Relaxed point defects in In2SnO5 (Pnma)

Each is one defect in a periodic cell, named by the atoms that it adds and removes. Nearby atoms may have rearranged, and its site needn't be the most stable one. Unless it was free, the lattice is the bulk crystal's, which may come from another functional.

Ru in place of one In atom (In31O80RuSn16, charge +2, atomic moments summing to 2.8 μB), loosely relaxed in HSE06:
128
Lattice="7.239 -7.3509 0 7.239 7.3509 0 0 0 15.129" pbc="T T T"
O 8.242 -4.606 0.019
O 1.023 -0.921 0.058
O 8.297 -0.907 0.117
O 8.293 2.754 0.119
O 11.425 -0.928 0.548
O 11.519 2.765 0.501
O 4.088 -0.924 0.688
O 4.091 2.762 0.672
Sn 11.731 0.917 1.04
Sn 4.497 -2.758 1.097
Sn 11.737 -2.754 1.085
Sn 4.514 0.919 1.098
In 7.898 -6.438 1.35
In 7.926 -2.734 1.369
In 7.907 0.922 1.382
In 7.925 4.577 1.373
O 2.809 -2.819 2.301
O 10.04 -2.719 2.297
O 2.791 0.918 2.319
O 10.073 0.928 2.285
O 13.097 0.917 2.516
O 5.819 -2.764 2.602
O 5.812 0.922 2.614
O 5.813 4.608 2.596
O 7.919 -4.583 2.734
O 7.924 6.41 2.748
O 7.9 -0.914 2.775
O 7.897 2.752 2.777
In 9.816 -4.603 3.581
In 2.582 -0.91 3.583
In 9.798 -0.878 3.617
In 9.796 2.711 3.623
In 6.182 -4.602 3.88
In 6.179 -0.916 3.912
In 13.421 -0.916 3.882
In 6.174 2.753 3.911
O 4.292 -0.926 4.766
O 11.535 -0.859 4.765
O 11.536 2.687 4.768
O 4.289 2.758 4.765
O 9.51 -2.755 4.942
O 9.319 0.915 4.94
O 9.515 4.595 4.944
O 2.208 0.919 5.041
O 6.487 -6.439 5.218
O 6.475 -2.802 5.268
O 6.397 0.915 5.271
O 6.479 4.636 5.265
In 4.292 -2.769 6.123
In 11.527 -2.746 6.121
In 4.317 0.918 6.164
In 11.617 0.916 6.195
Sn 8.204 -2.785 6.41
Sn 8.206 4.618 6.406
Sn 8.092 -6.438 6.519
Sn 8.066 0.92 6.499
O 7.723 -0.997 7.003
O 7.709 2.836 7.003
O 7.769 -4.559 7.096
O 7.774 6.386 7.111
O 4.688 -4.475 7.434
O 4.702 -1.029 7.443
O 11.921 -1.039 7.437
O 4.707 2.87 7.438
O 9.858 0.924 7.616
O 9.812 -2.763 7.699
O 2.636 0.921 7.744
O 9.812 4.597 7.701
O 6.423 -6.436 7.998
O 6.587 0.916 8.083
Sn 6.316 -4.626 8.713
Sn 6.372 -0.933 8.673
Sn 13.55 -0.893 8.722
Sn 6.363 2.763 8.674
In 10.191 -0.901 8.947
In 10.194 2.737 8.946
O 6.919 -2.8 8.994
In 3.015 -0.922 8.972
In 3.007 2.757 8.965
O 6.902 4.628 9.021
O 8.1 -0.75 9.849
O 8.091 2.57 9.844
O 7.995 -4.99 9.978
O 0.719 -0.518 10.005
O 4.915 -4.583 10.142
O 12.143 -0.925 10.147
O 4.978 2.665 10.145
O 5.001 -0.858 10.152
O 10.201 0.926 10.333
O 10.105 -2.859 10.366
O 2.858 -2.657 10.37
O 2.871 0.869 10.492
In 8.155 -2.656 10.977
In 8.145 4.476 10.968
In 8.323 0.913 11.237
Ru 1.099 0.927 11.259
In 4.659 -2.751 11.477
In 4.68 0.914 11.541
In 11.903 0.921 11.471
In 4.649 4.594 11.491
O 6.622 -6.381 12.148
O 6.604 -2.87 12.299
O 6.598 4.693 12.291
O 8.783 -4.924 12.424
O 6.573 0.91 12.378
O 8.617 -0.938 12.518
O 1.441 -0.587 12.498
O 8.602 2.77 12.517
O 4.461 -0.962 12.813
O 11.678 -0.897 12.794
O 4.478 2.794 12.815
O 11.656 2.755 12.782
In 6.602 -0.909 13.736
In 6.591 2.75 13.738
In 6.543 6.416 13.725
In 6.468 -4.569 13.769
Sn 2.746 -0.891 14.007
Sn 9.969 -0.922 13.996
Sn 2.751 2.725 14.002
Sn 9.958 2.77 13.987
O 10.296 -2.773 14.441
O 3.053 -2.741 14.469
O 3.205 0.917 14.489
O 10.301 0.929 14.478
O 13.43 0.898 14.896
O 6.21 -2.699 14.997
O 6.214 0.924 15.033
O 6.206 4.565 14.989

Ru in place of one In atom (In31O80RuSn16, charge +1, atomic moments summing to 1.9 μB), loosely relaxed in HSE06:
128
Lattice="7.239 -7.3509 0 7.239 7.3509 0 0 0 15.129" pbc="T T T"
O 8.252 -4.579 0.072
O 1.014 -0.936 0.072
O 8.289 -0.919 0.128
O 8.289 2.754 0.128
O 4.111 -0.917 0.642
O 11.441 -0.93 0.566
O 4.111 2.756 0.641
O 11.437 2.765 0.569
Sn 11.734 -2.764 1.098
Sn 4.495 -2.749 1.098
Sn 4.496 0.92 1.111
Sn 11.729 0.917 1.072
In 7.909 -6.433 1.368
In 7.905 -2.743 1.389
In 7.9 0.917 1.399
In 7.905 4.579 1.388
O 2.8 -2.788 2.308
O 10.04 -2.734 2.309
O 2.787 0.915 2.322
O 10.052 0.912 2.299
O 13.086 0.921 2.544
O 5.818 -2.761 2.602
O 5.819 0.92 2.607
O 5.82 4.601 2.6
O 7.908 -4.588 2.763
O 7.891 -0.923 2.793
O 7.892 2.752 2.792
O 7.908 6.419 2.762
In 9.799 -4.589 3.617
In 2.559 -0.929 3.615
In 9.786 -0.901 3.641
In 9.787 2.733 3.639
In 6.172 -4.596 3.905
In 6.175 -0.925 3.943
In 13.413 -0.921 3.905
In 6.178 2.76 3.944
O 4.281 -0.944 4.768
O 11.526 -0.886 4.771
O 11.523 2.712 4.772
O 4.284 2.773 4.767
O 9.39 0.918 4.946
O 9.455 -2.754 4.983
O 2.24 0.92 4.997
O 9.455 4.594 4.981
O 6.471 -6.437 5.211
O 6.44 -2.808 5.28
O 6.398 0.914 5.26
O 6.442 4.638 5.279
In 4.27 -2.777 6.15
In 11.51 -2.743 6.15
In 4.31 0.917 6.172
In 11.586 0.914 6.209
Sn 8.123 -6.435 6.456
Sn 8.132 -2.776 6.487
Sn 8.105 0.917 6.47
Sn 8.134 4.609 6.486
O 7.734 -0.936 6.939
O 7.732 2.771 6.937
O 7.862 -4.614 7.054
O 7.862 6.445 7.053
O 4.668 -4.535 7.438
O 4.677 -0.975 7.428
O 11.903 -0.984 7.44
O 4.679 2.807 7.429
O 9.82 -2.748 7.709
O 2.637 0.918 7.739
O 9.841 0.92 7.658
O 9.821 4.584 7.709
O 6.491 -6.438 8.027
O 6.675 0.917 8.167
O 6.864 -2.79 8.408
O 6.864 4.62 8.403
Sn 6.347 -4.631 8.698
Sn 6.357 -0.929 8.662
Sn 13.586 -0.893 8.699
Sn 6.358 2.762 8.663
In 2.964 -0.924 8.94
In 2.964 2.759 8.941
In 10.189 -0.92 8.955
In 10.191 2.757 8.956
O 8.057 -0.885 9.89
O 8.058 2.726 9.89
O 8.012 -4.817 9.982
O 0.772 -0.707 9.984
O 4.99 -0.872 10.141
O 4.99 2.706 10.141
O 4.983 -4.577 10.156
O 12.221 -0.943 10.157
O 10.198 0.921 10.337
O 10.163 -2.813 10.361
O 2.929 -2.702 10.36
O 2.841 0.914 10.483
In 8.267 -2.768 11.15
Ru 1.087 0.918 11.245
In 8.304 0.92 11.19
In 8.271 4.603 11.153
In 4.667 -2.744 11.506
In 4.679 0.919 11.513
In 11.925 0.92 11.473
In 4.665 4.584 11.507
O 6.653 -6.425 12.184
O 6.581 -2.788 12.328
O 6.583 4.635 12.328
O 6.584 0.923 12.355
O 8.663 -4.755 12.458
O 8.642 -0.942 12.528
O 1.427 -0.755 12.459
O 8.643 2.773 12.529
O 4.446 -0.91 12.808
O 11.691 -0.887 12.801
O 11.691 2.733 12.802
O 4.445 2.755 12.807
In 6.535 -4.575 13.746
In 6.591 -0.905 13.739
In 6.59 2.747 13.741
In 6.535 6.417 13.746
Sn 2.73 -0.896 13.999
Sn 9.976 -0.922 14.014
Sn 2.728 2.736 13.997
Sn 9.977 2.759 14.016
O 10.333 -2.77 14.438
O 3.093 -2.741 14.439
O 3.082 0.92 14.528
O 10.31 0.919 14.504
O 13.437 0.921 14.929
O 6.201 -2.72 15.003
O 6.202 0.921 15.021
O 6.2 4.561 15.002

Ru in place of one In atom (In31O80RuSn16, atomic moments summing to 1 μB), loosely relaxed in HSE06:
128
Lattice="7.239 -7.3509 0 7.239 7.3509 0 0 0 15.129" pbc="T T T"
O 8.256 -4.594 0.075
O 1.026 -0.92 0.096
O 8.271 -0.919 0.124
O 8.272 2.761 0.124
O 4.138 -0.917 0.622
O 11.378 -0.926 0.599
O 4.135 2.758 0.618
O 11.381 2.763 0.603
Sn 4.491 -2.751 1.087
Sn 11.729 -2.76 1.084
Sn 4.496 0.922 1.093
Sn 11.718 0.918 1.079
In 7.893 -6.434 1.371
In 7.9 -2.753 1.373
In 7.892 0.92 1.391
In 7.897 4.594 1.379
O 2.796 -2.767 2.309
O 10.032 -2.753 2.307
O 2.792 0.916 2.304
O 10.029 0.914 2.302
O 5.807 -2.761 2.595
O 5.819 0.922 2.594
O 13.051 0.918 2.571
O 5.805 4.602 2.594
O 7.891 -4.596 2.761
O 7.884 -0.931 2.788
O 7.886 2.764 2.789
O 7.891 6.425 2.772
In 9.788 -4.593 3.611
In 2.552 -0.923 3.61
In 9.776 -0.908 3.64
In 9.779 2.741 3.638
In 6.156 -4.594 3.907
In 6.169 -0.927 3.941
In 13.396 -0.925 3.914
In 6.169 2.762 3.94
O 4.274 -0.931 4.767
O 11.51 -0.895 4.78
O 11.51 2.723 4.778
O 4.273 2.762 4.77
O 2.205 0.922 4.947
O 9.38 0.92 4.937
O 9.442 -2.758 4.979
O 9.446 4.598 4.981
O 6.443 -6.435 5.216
O 6.429 -2.794 5.267
O 6.398 0.917 5.254
O 6.428 4.619 5.269
In 4.268 -2.765 6.166
In 11.502 -2.751 6.167
In 4.302 0.918 6.171
In 11.586 0.918 6.22
Sn 8.12 -6.437 6.435
Sn 8.123 -2.773 6.488
Sn 8.11 0.921 6.468
Sn 8.127 4.608 6.487
O 7.741 -0.927 6.927
O 7.74 2.767 6.932
O 7.825 -4.616 7.005
O 7.808 6.446 7.003
O 4.679 -0.958 7.433
O 4.673 2.795 7.442
O 4.665 -4.534 7.451
O 11.901 -0.98 7.451
O 9.813 -2.759 7.705
O 2.619 0.906 7.66
O 9.845 0.923 7.66
O 9.817 4.606 7.707
O 6.501 -6.432 8.041
O 6.684 0.922 8.173
O 6.831 -2.78 8.336
O 6.843 4.619 8.355
Sn 6.371 -4.622 8.706
Sn 6.363 -0.926 8.662
Sn 6.363 2.767 8.669
Sn 6.368 6.461 8.704
In 2.962 -0.893 8.964
In 10.201 -0.925 8.966
In 2.946 2.736 8.965
In 10.202 2.766 8.965
O 8.048 -4.752 9.94
O 8.063 -0.89 9.88
O 8.074 2.733 9.88
O 0.802 -0.742 9.962
O 5.018 -0.896 10.148
O 5.007 -4.583 10.163
O 12.249 -0.93 10.163
O 5.032 2.742 10.16
O 10.21 0.919 10.349
O 10.178 -2.776 10.361
O 2.941 -2.717 10.361
O 2.902 0.951 10.363
In 8.274 -2.788 11.149
Ru 1.102 0.914 11.245
In 8.306 0.922 11.19
In 8.281 4.622 11.163
In 4.673 -2.747 11.502
In 4.663 0.926 11.489
In 11.948 0.92 11.487
In 4.673 4.592 11.501
O 6.623 -6.448 12.3
O 6.58 -2.775 12.326
O 6.569 0.926 12.334
O 6.579 4.604 12.326
O 8.646 -4.715 12.459
O 8.63 -0.933 12.53
O 1.393 -0.825 12.487
O 8.642 2.769 12.528
O 4.434 -0.91 12.801
O 11.668 -0.908 12.805
O 4.431 2.76 12.803
O 11.675 2.755 12.809
In 6.557 -4.612 13.71
In 6.582 -0.911 13.724
In 6.578 2.757 13.725
In 6.574 6.452 13.703
Sn 2.721 -0.896 13.99
Sn 9.967 -0.92 14.011
Sn 2.719 2.737 13.982
Sn 9.969 2.763 14.017
O 10.298 -2.771 14.461
O 3.071 -2.738 14.464
O 3.09 0.922 14.512
O 10.3 0.921 14.497
O 6.196 -2.747 14.995
O 6.202 0.923 15.003
O 13.424 0.924 14.987
O 6.197 4.595 14.995

Ru in place of one In atom (In31O80RuSn16, charge -1, atomic moments summing to 1.7 μB), relaxed in HSE06:
128
Lattice="7.239 -7.3509 0 7.239 7.3509 0 0 0 15.129" pbc="T T T"
O 8.258 -4.596 0.075
O 1.023 -0.919 0.09
O 8.27 -0.924 0.117
O 8.27 2.761 0.118
O 4.138 -0.918 0.619
O 11.378 -0.926 0.597
O 4.139 2.758 0.614
O 11.377 2.763 0.602
Sn 4.491 -2.752 1.092
Sn 11.729 -2.76 1.089
Sn 4.495 0.921 1.098
Sn 11.717 0.918 1.083
In 7.893 -6.434 1.373
In 7.898 -2.756 1.375
In 7.891 0.919 1.391
In 7.897 4.594 1.378
O 2.794 -2.768 2.307
O 10.032 -2.754 2.305
O 2.79 0.916 2.304
O 10.029 0.913 2.302
O 5.805 -2.762 2.601
O 5.816 0.92 2.599
O 13.05 0.918 2.575
O 5.805 4.6 2.6
O 7.89 -4.594 2.76
O 7.885 -0.93 2.784
O 7.886 2.764 2.784
O 7.89 6.426 2.768
In 9.789 -4.593 3.611
In 2.551 -0.923 3.611
In 9.778 -0.908 3.637
In 9.78 2.741 3.636
In 6.157 -4.594 3.91
In 6.17 -0.927 3.942
In 13.395 -0.924 3.913
In 6.17 2.761 3.941
O 4.274 -0.931 4.772
O 11.509 -0.898 4.784
O 11.51 2.724 4.784
O 4.273 2.762 4.772
O 2.205 0.922 4.947
O 9.387 0.92 4.94
O 9.441 -2.758 4.973
O 9.443 4.599 4.975
O 6.444 -6.436 5.215
O 6.429 -2.794 5.273
O 6.402 0.916 5.255
O 6.428 4.623 5.275
In 4.266 -2.765 6.163
In 11.502 -2.751 6.164
In 4.304 0.919 6.169
In 11.587 0.917 6.223
Sn 8.119 -6.435 6.431
Sn 8.126 -2.773 6.482
Sn 8.111 0.92 6.466
Sn 8.128 4.61 6.482
O 7.74 -0.93 6.93
O 7.738 2.769 6.933
O 7.828 -4.615 7.012
O 7.822 6.447 7.015
O 4.68 -0.96 7.437
O 4.676 2.797 7.443
O 4.666 -4.528 7.455
O 11.901 -0.984 7.455
O 9.814 -2.758 7.701
O 2.619 0.912 7.66
O 9.843 0.922 7.662
O 9.816 4.602 7.703
O 6.494 -6.432 8.03
O 6.681 0.922 8.17
O 6.847 -2.781 8.358
O 6.849 4.621 8.365
Sn 6.37 -4.624 8.703
Sn 6.364 -0.925 8.662
Sn 6.364 2.766 8.667
Sn 6.367 6.463 8.703
In 2.959 -0.893 8.958
In 10.2 -0.924 8.965
In 2.949 2.736 8.961
In 10.203 2.767 8.965
O 8.045 -4.754 9.94
O 8.065 -0.885 9.88
O 8.071 2.732 9.88
O 0.801 -0.744 9.959
O 5.012 -4.582 10.168
O 5.02 -0.899 10.151
O 12.252 -0.932 10.168
O 5.027 2.741 10.157
O 10.213 0.924 10.347
O 10.178 -2.778 10.357
O 2.941 -2.716 10.356
O 2.901 0.942 10.358
In 8.274 -2.784 11.146
Ru 1.096 0.917 11.238
In 8.307 0.923 11.189
In 8.28 4.621 11.159
In 4.671 -2.747 11.506
In 4.667 0.924 11.486
In 11.945 0.921 11.488
In 4.67 4.593 11.505
O 6.623 -6.443 12.306
O 6.581 -2.775 12.327
O 6.57 0.924 12.337
O 6.578 4.607 12.326
O 8.645 -4.712 12.459
O 8.635 -0.93 12.522
O 1.395 -0.819 12.48
O 8.643 2.768 12.523
O 4.432 -0.908 12.799
O 11.671 -0.902 12.806
O 4.43 2.758 12.8
O 11.675 2.752 12.809
In 6.559 -4.611 13.713
In 6.577 -0.912 13.725
In 6.575 2.757 13.726
In 6.569 6.451 13.708
Sn 2.72 -0.898 13.991
Sn 9.966 -0.922 14.01
Sn 2.72 2.738 13.984
Sn 9.967 2.764 14.016
O 10.306 -2.771 14.455
O 3.073 -2.738 14.459
O 3.086 0.921 14.514
O 10.298 0.921 14.499
O 6.193 -2.75 14.997
O 6.2 0.923 15.006
O 13.421 0.924 14.988
O 6.194 4.597 14.996

Ru in place of one In atom (In31O80RuSn16, charge -3), relaxed in HSE06:
128
Lattice="7.239 -7.3509 0 7.239 7.3509 0 0 0 15.129" pbc="T T T"
O 8.272 -4.611 0.105
O 1.034 -0.905 0.107
O 8.263 -0.924 0.114
O 8.263 2.758 0.116
O 4.172 -0.919 0.597
O 11.347 -0.923 0.624
O 4.168 2.757 0.599
O 11.348 2.762 0.624
Sn 4.487 -2.754 1.094
Sn 11.726 -2.759 1.093
Sn 4.496 0.919 1.094
Sn 11.712 0.919 1.103
In 7.886 -6.434 1.388
In 7.897 -2.766 1.376
In 7.887 0.918 1.393
In 7.898 4.602 1.375
O 2.791 -2.753 2.313
O 10.029 -2.772 2.312
O 2.799 0.911 2.295
O 10.012 0.913 2.307
O 5.79 -2.765 2.611
O 5.822 0.917 2.596
O 13.013 0.915 2.618
O 5.79 4.599 2.611
O 7.873 -4.602 2.773
O 7.879 -0.943 2.784
O 7.879 2.774 2.785
O 7.874 6.43 2.774
In 9.78 -4.599 3.615
In 2.542 -0.924 3.617
In 9.77 -0.914 3.648
In 9.772 2.743 3.646
In 6.139 -4.595 3.925
In 6.163 -0.931 3.946
In 13.38 -0.929 3.926
In 6.161 2.76 3.945
O 4.265 -0.926 4.788
O 11.496 -0.908 4.81
O 4.262 2.745 4.787
O 11.495 2.725 4.81
O 2.162 0.917 4.897
O 9.365 0.916 4.928
O 9.429 -2.761 4.974
O 9.431 4.598 4.974
O 6.418 -6.438 5.235
O 6.416 -2.785 5.275
O 6.396 0.914 5.261
O 6.416 4.611 5.274
In 4.265 -2.766 6.19
In 11.502 -2.754 6.188
In 4.304 0.916 6.176
In 11.599 0.915 6.256
Sn 8.117 -6.437 6.413
Sn 8.116 -2.774 6.485
Sn 8.113 0.917 6.468
Sn 8.117 4.604 6.483
O 7.742 -0.927 6.937
O 7.738 2.759 6.934
O 7.804 -4.62 6.991
O 7.799 6.447 6.989
O 4.671 -4.535 7.489
O 4.674 -0.952 7.462
O 11.904 -0.98 7.489
O 4.674 2.789 7.461
O 2.607 0.916 7.597
O 9.807 -2.765 7.7
O 9.844 0.92 7.665
O 9.809 4.597 7.699
O 6.51 -6.435 8.056
O 6.683 0.918 8.187
O 6.808 -2.78 8.299
O 6.807 4.613 8.303
Sn 6.408 -4.628 8.732
Sn 6.367 -0.931 8.681
Sn 6.365 2.765 8.682
Sn 6.403 6.46 8.732
In 2.943 -0.887 8.965
In 10.215 -0.928 8.98
In 2.944 2.723 8.964
In 10.219 2.768 8.981
O 8.101 -4.695 9.923
O 8.078 -0.893 9.878
O 0.857 -0.822 9.923
O 8.078 2.733 9.878
O 5.054 -4.592 10.194
O 5.057 -0.942 10.183
O 12.291 -0.928 10.194
O 5.053 2.77 10.183
O 2.972 0.919 10.265
O 2.959 -2.757 10.36
O 10.199 -2.748 10.359
O 10.231 0.925 10.36
In 8.296 -2.793 11.172
In 8.313 0.922 11.191
In 8.293 4.634 11.17
Ru 1.128 0.921 11.253
In 4.684 -2.75 11.509
In 4.643 0.919 11.486
In 11.98 0.92 11.495
In 4.683 4.593 11.51
O 6.585 -2.734 12.338
O 6.558 0.918 12.323
O 6.582 4.576 12.337
O 6.6 -6.428 12.382
O 8.614 -4.631 12.501
O 1.369 -0.88 12.503
O 8.648 -0.914 12.524
O 8.645 2.754 12.526
O 4.416 -0.91 12.803
O 11.67 -0.928 12.822
O 4.418 2.759 12.804
O 11.669 2.781 12.822
In 6.588 -4.625 13.705
In 6.574 -0.915 13.722
In 6.574 2.757 13.722
In 6.588 6.468 13.705
Sn 2.713 -0.896 13.984
Sn 9.971 -0.923 14.016
Sn 2.714 2.738 13.984
Sn 9.971 2.767 14.016
O 10.287 -2.773 14.493
O 3.044 -2.735 14.496
O 3.092 0.92 14.513
O 10.307 0.922 14.495
O 6.195 -2.771 15.006
O 6.203 0.924 14.996
O 13.419 0.923 15.047
O 6.196 4.617 15.007

Ce in place of one In atom (CeIn31O80Sn16, charge +1), loosely relaxed in r2SCAN:
128
Lattice="7.239 -7.3509 0 7.239 7.3509 0 0 0 15.129" pbc="T T T"
O 8.21 -4.422 0.101
O 8.305 -0.879 0.123
O 8.307 2.719 0.123
O 8.209 6.262 0.101
O 4.09 -0.853 0.58
O 11.471 -0.933 0.588
O 4.089 2.693 0.583
O 11.473 2.774 0.586
Sn 4.486 -2.711 1.079
Sn 11.734 0.921 1.089
Sn 4.486 4.551 1.081
Sn 4.557 0.919 1.185
Ce 7.992 -6.429 1.3
In 7.877 -2.675 1.398
In 7.93 0.919 1.406
In 7.877 4.514 1.399
O 2.816 -2.76 2.306
O 10.055 -2.75 2.308
O 10.066 0.921 2.31
O 2.883 0.92 2.398
O 5.826 -2.719 2.586
O 5.884 0.923 2.643
O 13.086 0.923 2.578
O 5.826 4.561 2.588
O 7.919 -4.543 2.794
O 7.914 -0.904 2.796
O 7.916 2.746 2.796
O 7.921 6.385 2.793
In 9.811 -0.911 3.637
In 9.812 2.757 3.636
In 9.803 -4.549 3.684
In 2.568 -0.962 3.683
In 6.183 -4.573 3.941
In 13.424 -0.931 3.942
In 6.202 -0.918 3.981
In 6.205 2.762 3.981
O 4.296 -0.922 4.81
O 11.533 -0.919 4.78
O 4.297 2.763 4.808
O 11.533 2.762 4.781
O 2.2 0.919 4.949
O 9.453 -2.74 4.963
O 9.459 0.922 4.955
O 9.453 4.584 4.963
O 6.427 -6.428 5.228
O 6.434 -2.757 5.249
O 6.433 4.602 5.249
O 6.428 0.921 5.267
In 4.302 -2.76 6.192
In 11.54 -2.752 6.192
In 4.295 0.92 6.189
In 11.536 0.919 6.172
Sn 8.119 -6.43 6.454
Sn 8.129 -2.752 6.471
Sn 8.137 0.921 6.465
Sn 8.129 4.593 6.472
O 7.77 -4.592 6.93
O 7.759 -0.915 6.929
O 7.757 2.756 6.927
O 7.768 6.433 6.929
O 4.661 -4.592 7.437
O 11.899 -0.918 7.437
O 4.655 -0.917 7.461
O 4.656 2.759 7.46
O 9.826 -2.753 7.689
O 2.582 0.921 7.677
O 9.832 0.922 7.684
O 9.826 4.595 7.688
O 6.707 -6.43 8.181
O 6.714 -2.755 8.191
O 6.716 0.92 8.2
O 6.715 4.595 8.192
Sn 6.356 -4.594 8.667
Sn 6.361 -0.918 8.673
Sn 6.361 2.758 8.672
Sn 6.355 6.434 8.666
In 2.939 -0.912 8.952
In 10.201 -0.916 8.957
In 2.94 2.755 8.951
In 10.201 2.759 8.958
O 8.05 -4.592 9.876
O 8.067 -0.915 9.874
O 8.067 2.753 9.874
O 8.049 6.431 9.876
O 5.028 -4.584 10.166
O 5.043 -0.912 10.185
O 12.266 -0.927 10.165
O 5.043 2.75 10.184
O 10.194 -2.77 10.344
O 2.955 -2.741 10.342
O 2.945 0.92 10.334
O 10.207 0.92 10.341
In 8.291 -2.745 11.175
In 1.047 0.918 11.18
In 8.313 0.918 11.184
In 8.293 4.581 11.174
In 4.67 -2.735 11.486
In 4.694 0.919 11.456
In 11.926 0.917 11.488
In 4.674 4.573 11.485
O 6.571 -6.433 12.347
O 6.56 -2.706 12.329
O 6.589 0.918 12.342
O 6.562 4.543 12.33
O 8.617 -4.575 12.514
O 1.378 -0.938 12.513
O 8.663 -0.918 12.521
O 8.666 2.756 12.521
O 11.684 -0.942 12.793
O 4.397 -0.828 12.827
O 4.4 2.668 12.828
O 11.685 2.778 12.793
In 6.536 -4.531 13.689
In 6.584 -0.884 13.723
In 6.59 2.724 13.722
In 6.534 6.368 13.69
Sn 2.716 -0.911 13.999
Sn 9.996 -0.92 14.015
Sn 2.718 2.752 13.999
Sn 9.998 2.76 14.014
O 10.352 -2.764 14.483
O 3.114 -2.746 14.481
O 10.385 0.92 14.48
O 2.551 0.92 14.689
O 6.172 -2.662 14.984
O 6.194 0.92 15.021
O 13.463 0.917 14.962
O 6.17 4.499 14.984

Ce in place of one In atom (CeIn31O80Sn16, atomic moments summing to 0.9 μB), loosely relaxed in r2SCAN:
128
Lattice="7.239 -7.3509 0 7.239 7.3509 0 0 0 15.129" pbc="T T T"
O 8.209 -4.378 0.084
O 8.305 -0.882 0.124
O 8.307 2.719 0.123
O 8.215 6.204 0.074
O 11.462 -0.936 0.596
O 4.077 -0.849 0.579
O 4.074 2.688 0.581
O 11.465 2.774 0.592
Sn 4.482 -2.708 1.073
Sn 11.747 0.92 1.081
Sn 4.482 4.546 1.076
Sn 4.557 0.92 1.19
Ce 8.006 -6.43 1.299
In 7.875 -2.678 1.403
In 7.941 0.918 1.403
In 7.873 4.516 1.397
O 2.826 -2.765 2.31
O 10.065 -2.746 2.312
O 10.066 0.921 2.303
O 2.929 0.921 2.435
O 5.812 -2.702 2.586
O 5.902 0.922 2.638
O 13.064 0.929 2.595
O 5.815 4.549 2.586
O 7.917 -4.498 2.836
O 7.92 -0.908 2.799
O 7.92 2.752 2.797
O 7.921 6.347 2.82
In 9.825 -0.914 3.627
In 9.825 2.757 3.625
In 9.807 -4.548 3.681
In 2.572 -0.961 3.676
In 6.178 -4.569 3.939
In 13.421 -0.93 3.933
In 6.197 -0.918 3.974
In 6.197 2.763 3.974
O 4.296 -0.923 4.818
O 11.537 -0.919 4.786
O 4.296 2.766 4.817
O 11.534 2.763 4.791
O 9.462 -2.733 4.971
O 2.2 0.92 4.961
O 9.46 0.921 4.954
O 9.459 4.579 4.967
O 6.426 -6.429 5.238
O 6.431 -2.75 5.256
O 6.429 0.921 5.268
O 6.433 4.598 5.251
In 4.3 -2.757 6.192
In 11.54 -2.753 6.19
In 4.289 0.92 6.188
In 11.541 0.919 6.171
Sn 8.117 -6.429 6.455
Sn 8.13 -2.751 6.469
Sn 8.14 0.921 6.465
Sn 8.13 4.595 6.468
O 7.772 -4.589 6.937
O 7.762 -0.914 6.934
O 7.76 2.757 6.93
O 7.771 6.433 6.935
O 4.659 -4.59 7.44
O 11.897 -0.919 7.439
O 4.653 -0.915 7.465
O 4.655 2.758 7.465
O 9.826 -2.751 7.693
O 2.58 0.923 7.681
O 9.834 0.922 7.687
O 9.825 4.593 7.692
O 6.699 -6.43 8.181
O 6.708 -2.752 8.191
O 6.718 0.921 8.203
O 6.71 4.593 8.191
Sn 6.355 -4.592 8.668
Sn 6.359 -0.915 8.676
Sn 6.359 2.756 8.675
Sn 6.356 6.433 8.667
In 2.939 -0.91 8.954
In 10.2 -0.917 8.962
In 2.94 2.757 8.955
In 10.201 2.76 8.962
O 8.05 -4.589 9.868
O 8.065 -0.918 9.877
O 8.066 2.757 9.876
O 8.051 6.429 9.865
O 5.026 -4.582 10.165
O 5.043 -0.912 10.188
O 12.264 -0.932 10.163
O 5.044 2.751 10.188
O 10.194 -2.769 10.344
O 2.957 -2.741 10.341
O 2.95 0.922 10.327
O 10.207 0.92 10.342
In 8.293 -2.749 11.181
In 1.055 0.919 11.175
In 8.313 0.918 11.187
In 8.296 4.586 11.177
In 4.665 -2.736 11.494
In 4.687 0.918 11.468
In 11.93 0.916 11.486
In 4.666 4.572 11.494
O 6.575 -6.434 12.319
O 6.558 -2.714 12.329
O 6.589 0.919 12.344
O 6.56 4.55 12.327
O 8.62 -4.574 12.495
O 1.385 -0.938 12.487
O 8.663 -0.917 12.523
O 8.665 2.755 12.521
O 11.688 -0.937 12.792
O 4.393 -0.827 12.823
O 4.393 2.666 12.823
O 11.689 2.772 12.791
In 6.543 -4.54 13.701
In 6.578 -0.887 13.724
In 6.584 2.725 13.722
In 6.545 6.374 13.7
Sn 9.943 -4.595 13.999
Sn 2.703 -0.92 13.996
Sn 9.998 -0.923 14.019
Sn 10 2.759 14.017
O 3.139 -2.751 14.461
O 10.37 -2.763 14.467
O 10.375 0.919 14.481
O 2.561 0.918 14.647
O 13.433 0.915 14.93
O 6.155 -2.645 14.979
O 6.191 0.92 15.023
O 6.15 4.482 14.978
